Relaxed structures from a DFT study of gaseous YHCl2; name: dichlorohydridoyttrium

They can include metastable forms and fragments. An ion may have rearranged or come apart. Learned potentials proposed many of the starting structures.

The cation of YHCl2 (2 Cl, 1 H and 1 Y atoms, charge +1, doublet), relaxed in ωB97X-D3(BJ):
4
pbc="F F F"
Y -0.713 -0.221 -0.335
H 1.85 -0.86 -0.992
Cl -0.492 2.1 -0.537
Cl -0.646 -1.02 1.864

The anion of YHCl2 (2 Cl, 1 H and 1 Y atoms, charge -1, doublet), relaxed in ωB97X-D3(BJ):
4
pbc="F F F"
Y -0.302 -0.146 -0.398
H 1.39 -1.103 -0.977
Cl 0.067 2.34 -0.395
Cl -1.155 -1.091 1.769

The neutral form of YHCl (1 Cl, 1 H and 1 Y atoms, doublet), relaxed in ωB97X-D3(BJ):
3
pbc="F F F"
Y -0.522 0.326 -0.408
H -0.899 -1.596 -0.277
Cl 1.421 1.271 0.686

The cation of YHCl (1 Cl, 1 H and 1 Y atoms, charge +1, singlet), relaxed in ωB97X-D3(BJ):
3
pbc="F F F"
Y -0.563 0.455 -0.422
H -0.829 -1.41 -0.316
Cl 1.392 0.954 0.738

The anion of YHCl (1 Cl, 1 H and 1 Y atoms, charge -1, singlet), relaxed in ωB97X-D3(BJ):
3
pbc="F F F"
Y -0.505 0.309 -0.4
H -0.973 -1.66 -0.305
Cl 1.478 1.351 0.705
